Relaxed surfaces of LiNaHfZr3N6 (P3112)

Miller indices refer to the conventional cell with roughly a = 5.6 Å, c = 15.7 Å. A slab's termination, or an adsorbate's site, needn't be the most stable one. Unless it was free, the lattice is the bulk crystal's, which may come from another functional.

A (2-1-14) slab (15 Hf, 15 Li, 90 N, 15 Na and 45 Zr atoms), relaxed in PBEsol:
180
Lattice="9.6883 0 0 0 19.2184 0 0 0 24.3455" pbc="T T F"
Na 5.857 3.694 7.308
Na 2.643 10.134 7.297
Na 5.857 16.502 7.254
N 0.959 2.023 7.526
N 7.665 2.001 7.54
N 7.43 8.423 7.539
N 7.691 14.815 7.534
N 0.972 14.859 7.546
N 4.446 8.415 7.576
Zr 2.691 0.54 7.664
Zr 5.951 0.561 7.674
Hf 9.18 3.593 7.749
N 0.95 5.284 7.711
N 7.637 5.34 7.724
N 4.297 5.526 7.75
Zr 9.163 6.924 7.711
Zr 2.798 6.987 7.687
N 4.505 11.693 7.686
N 1.103 11.953 7.729
Zr 5.918 13.333 7.7
Zr 9.113 13.256 7.741
Zr 2.582 13.453 7.669
Li 2.577 16.5 7.741
N 0.993 18.131 7.745
N 7.631 18.162 7.722
N 4.298 18.336 7.653
Zr 9.154 0.499 7.786
N 4.282 1.943 7.781
Li 2.577 3.627 7.758
Zr 5.961 6.901 7.765
N 1.066 8.321 7.782
Hf 5.932 9.997 7.77
Li 9.032 9.989 7.807
N 7.484 11.72 7.756
N 4.317 14.714 7.759
Hf 9.137 16.368 7.775
N 2.776 0.39 9.741
N 5.868 0.43 9.721
N 2.637 6.832 9.742
N 2.791 13.231 9.742
Zr 4.313 18.05 9.735
N 9.159 3.781 9.815
Zr 4.285 5.266 9.831
N 9.289 6.825 9.794
N 5.904 10.191 9.829
Zr 4.257 11.633 9.848
Zr 1.1 11.68 9.837
N 5.841 13.25 9.763
N 9.118 16.556 9.822
N 9.124 0.328 9.937
Na 1.107 2.045 9.929
Li 7.495 2.034 9.863
Hf 4.332 2.106 9.86
Zr 7.497 5.187 9.884
Zr 1.1 5.257 9.888
N 5.944 6.71 9.912
Hf 1.082 8.504 9.852
Li 4.303 8.47 9.905
Zr 7.549 11.675 9.91
N 9.109 13.125 9.889
Hf 4.333 14.884 9.872
Li 7.522 14.864 9.867
Zr 1.149 18.049 9.875
Zr 7.472 18.028 9.867
N 2.813 3.72 10.003
N 5.842 3.663 10.021
Na 7.568 8.439 9.955
N 2.614 10.131 10.016
N 9.269 10.098 10.002
Na 1.076 14.856 9.961
N 5.834 16.529 10.006
N 2.785 16.551 9.982
N 7.465 5.176 12.02
N 0.964 18.017 12.023
N 7.645 17.985 12.036
Hf 9.169 0.444 12.106
N 4.454 5.221 12.135
N 7.649 11.594 12.062
N 0.979 11.652 12.077
N 4.279 14.991 12.078
Li 2.706 0.421 12.165
Na 5.903 0.427 12.164
N 4.298 2.191 12.18
Zr 2.689 3.618 12.182
Zr 5.915 3.635 12.178
Zr 9.154 3.645 12.177
N 1.069 5.076 12.15
Na 2.7 6.843 12.173
Hf 5.877 6.843 12.173
Li 9.151 6.843 12.173
N 4.454 8.465 12.21
N 1.069 8.609 12.195
Zr 9.154 10.041 12.168
Zr 2.689 10.067 12.163
Zr 5.915 10.051 12.168
N 4.298 11.495 12.166
Hf 9.169 13.242 12.239
Li 2.706 13.265 12.18
Na 5.903 13.259 12.181
Zr 2.728 16.452 12.173
Zr 5.906 16.452 12.173
Zr 9.131 16.452 12.173
N 0.979 2.034 12.268
N 7.649 2.092 12.283
N 7.465 8.51 12.325
N 0.964 14.887 12.322
N 7.645 14.92 12.31
N 4.279 17.913 12.268
N 2.614 3.555 14.33
N 9.269 3.588 14.343
N 2.813 9.966 14.342
N 5.842 10.023 14.324
N 5.834 16.375 14.34
Zr 7.549 2.011 14.435
Li 4.303 5.216 14.44
Na 7.568 5.247 14.39
N 5.944 6.976 14.434
Na 1.107 11.641 14.416
N 9.124 13.358 14.408
N 2.785 16.353 14.364
Na 1.076 18.048 14.384
N 9.109 0.561 14.456
Zr 1.1 2.006 14.509
Zr 4.257 2.053 14.497
N 5.904 3.495 14.516
Hf 1.082 5.182 14.493
Zr 1.1 8.429 14.458
Zr 4.285 8.42 14.514
Zr 7.497 8.499 14.461
N 9.159 9.905 14.531
Hf 4.332 11.579 14.486
Li 7.495 11.651 14.483
Zr 1.149 14.855 14.471
Zr 7.472 14.876 14.478
N 9.118 16.348 14.523
Hf 4.333 18.02 14.473
Li 7.522 18.04 14.479
N 5.841 0.436 14.582
N 2.791 0.454 14.603
N 2.637 6.854 14.604
N 9.289 6.861 14.552
N 2.776 13.296 14.605
N 5.868 13.256 14.624
Zr 4.313 14.855 14.611
Li 9.032 3.697 16.538
Zr 5.918 0.353 16.645
Zr 9.113 0.43 16.605
N 1.103 1.732 16.617
N 7.484 1.966 16.59
Hf 5.932 3.689 16.575
N 1.066 5.364 16.564
Zr 5.961 6.785 16.58
Zr 9.163 6.762 16.635
N 4.297 8.159 16.596
N 7.637 8.346 16.621
N 0.95 8.402 16.635
Li 2.577 10.059 16.587
Hf 9.18 10.093 16.596
N 4.282 11.743 16.564
Zr 9.154 13.186 16.559
N 7.631 14.742 16.623
N 0.993 14.773 16.6
Li 2.577 16.404 16.604
Hf 9.137 16.536 16.571
N 4.317 18.19 16.587
Zr 2.582 0.233 16.676
N 4.505 1.993 16.659
Zr 2.798 6.699 16.658
Zr 2.691 13.146 16.681
Zr 5.951 13.125 16.672
N 4.298 14.569 16.692
N 4.446 5.27 16.77
N 7.43 5.263 16.806
N 0.959 11.663 16.82
N 7.665 11.685 16.805
N 0.972 18.045 16.8
N 7.691 18.089 16.811
Na 2.643 3.552 17.048
Na 5.857 9.992 17.038
Na 5.857 16.402 17.092

A (2-1-13) slab (15 Hf, 15 Li, 90 N, 15 Na and 45 Zr atoms), relaxed in PBEsol with the first 65 atoms held:
180
Lattice="9.6883 0 0 4.8441 17.7368 0 0 0 27.4748" pbc="T T F"
N 4.29 9.819 11.589
Zr 5.925 8.39 11.746
Zr 2.694 8.388 11.75
Zr 9.133 8.372 11.781
N 10.75 6.953 11.901
N 4.431 6.837 12.026
N 7.449 6.87 12.075
Na 2.688 5.21 12.165
Hf 5.881 5.21 12.165
Li 9.147 5.21 12.165
N 7.449 3.55 12.254
N 4.431 3.582 12.303
N 1.062 3.466 12.428
Zr 9.133 2.047 12.548
Zr 2.694 2.031 12.579
Zr 5.925 2.029 12.583
N 4.29 0.6 12.74
N 0.979 0.461 12.889
N 7.651 0.517 12.876
Li 7.537 16.594 12.983
Na 10.766 16.594 12.984
Hf 14.014 16.609 12.955
N 5.82 14.944 13.073
N 12.482 14.92 13.099
N 9.123 14.886 13.274
Zr 4.301 13.416 13.397
Zr 7.526 13.416 13.397
Zr 10.8 13.416 13.397
N 9.123 11.947 13.52
N 5.82 11.889 13.72
N 12.482 11.913 13.694
Hf 4.326 10.223 13.838
Li 7.537 10.238 13.81
Na 10.766 10.239 13.809
N 2.807 8.579 13.918
N 5.823 8.635 13.904
N 9.134 8.496 14.053
Zr 4.288 7.049 14.245
Zr 7.538 7.065 14.214
Zr 10.77 7.067 14.21
N 5.906 5.63 14.365
N 2.605 5.547 14.539
N 9.275 5.514 14.49
Li 4.303 3.887 14.629
Na 7.532 3.887 14.629
Hf 10.725 3.887 14.629
N 2.605 2.227 14.718
N 9.275 2.259 14.767
N 5.906 2.143 14.892
Zr 1.081 0.706 15.047
Zr 4.288 0.724 15.013
Zr 7.538 0.708 15.043
N 13.978 17.014 15.204
N 7.651 16.931 15.34
Na 5.922 15.271 15.448
Hf 9.17 15.286 15.42
Li 12.381 15.271 15.447
N 10.667 16.875 15.353
N 10.664 13.621 15.538
N 7.638 13.597 15.563
N 4.279 13.563 15.738
Zr 5.956 12.093 15.861
Zr 9.145 12.093 15.861
Zr 12.37 12.093 15.861
N 4.279 10.624 15.984
N 10.719 5.939 7.514
Na 5.858 1.621 7.668
Zr 2.563 4.427 7.651
Zr 9.229 4.478 7.722
N 4.088 3.186 7.928
N 1.011 3.043 7.969
N 7.841 2.957 7.967
Li 2.701 1.462 8.23
N 5.827 17.5 8.186
Hf 9.152 1.345 8.303
N 12.527 17.515 8.256
N 9.134 17.53 8.432
Na 10.695 12.876 8.523
Zr 7.547 16.12 8.515
Zr 10.784 16.171 8.527
Zr 14.014 16.055 8.632
N 9.164 14.717 8.7
N 5.841 14.468 8.82
N 12.494 14.51 8.795
N 5.805 11.226 9.026
N 12.516 11.215 9.042
Li 7.426 12.851 9.025
Hf 4.305 12.781 9.074
N 9.134 11.168 9.269
Zr 4.302 9.708 9.416
Zr 7.483 9.812 9.368
Zr 10.785 9.859 9.381
Na 7.44 6.575 9.549
Hf 10.752 6.643 9.463
N 2.617 8.218 9.589
N 9.279 8.231 9.551
N 5.92 8.367 9.603
N 2.594 4.865 9.685
N 9.233 4.871 9.727
Zr 4.322 3.447 9.933
Li 4.413 6.587 9.917
Zr 7.437 3.378 10.029
N 5.927 4.832 10.102
Zr 1.104 3.37 10.21
N 9.184 1.882 10.314
N 5.845 1.786 10.417
N 2.785 1.856 10.429
Li 7.465 0.154 10.506
Hf 4.344 0.294 10.458
Na 1.126 0.16 10.573
N 7.607 16.224 10.593
N 10.722 16.283 10.575
Zr 9.163 14.724 10.808
N 13.983 16.187 10.806
Zr 5.999 14.725 10.921
Zr 12.323 14.702 10.912
N 4.277 13.22 11.089
N 7.638 13.232 11.239
Hf 9.164 11.598 11.341
Li 12.361 11.571 11.331
N 10.681 13.222 11.262
N 7.642 9.928 11.443
N 10.703 9.971 11.444
Na 5.931 11.554 11.395
Na 5.948 8.917 16.226
N 7.598 10.584 16.188
N 10.725 10.551 16.22
Hf 9.168 8.856 16.287
Li 2.626 8.954 16.279
N 7.655 7.276 16.388
N 10.687 7.327 16.37
N 4.315 7.215 16.557
Zr 5.931 5.704 16.652
Zr 2.637 5.827 16.669
Zr 9.116 5.761 16.726
N 10.779 4.342 16.874
Na 2.73 2.614 17.002
Li 9.14 2.617 17.028
N 4.436 4.207 16.99
N 7.476 4.22 17.045
N 7.426 0.864 17.248
Hf 5.922 2.439 17.184
N 1.057 0.905 17.295
N 4.441 0.871 17.304
Zr 10.823 16.924 17.387
N 9.155 15.671 17.542
Zr 7.675 17.115 17.559
Zr 13.92 17.141 17.555
Li 7.606 13.836 17.746
N 12.511 15.597 17.696
Hf 4.244 13.916 17.75
N 5.813 12.365 17.993
N 12.521 12.356 18.022
N 9.126 12.138 18.086
N 5.826 15.601 18.123
Zr 4.309 10.69 18.179
Na 10.679 13.936 18.177
Zr 7.551 10.727 18.253
Zr 10.745 10.704 18.252
N 9.126 9.334 18.35
Hf 4.342 7.641 18.579
Li 7.443 7.629 18.57
N 2.811 9.313 18.599
N 5.801 9.281 18.611
N 2.803 6.012 18.841
N 5.796 6.027 18.83
N 9.109 5.833 18.851
Zr 4.31 4.39 19.047
Zr 10.78 4.521 19.023
Na 10.703 7.686 19.03
Zr 7.61 4.384 19.085
N 5.895 2.983 19.228
Hf 1.07 1.5 19.262
Li 3.975 1.498 19.364
N 2.585 3.03 19.39
N 9.27 3.03 19.387
N 7.343 17.617 19.671
N 14.239 17.608 19.712
Na 7.594 1.347 19.857
Zr 5.945 16.29 20.013
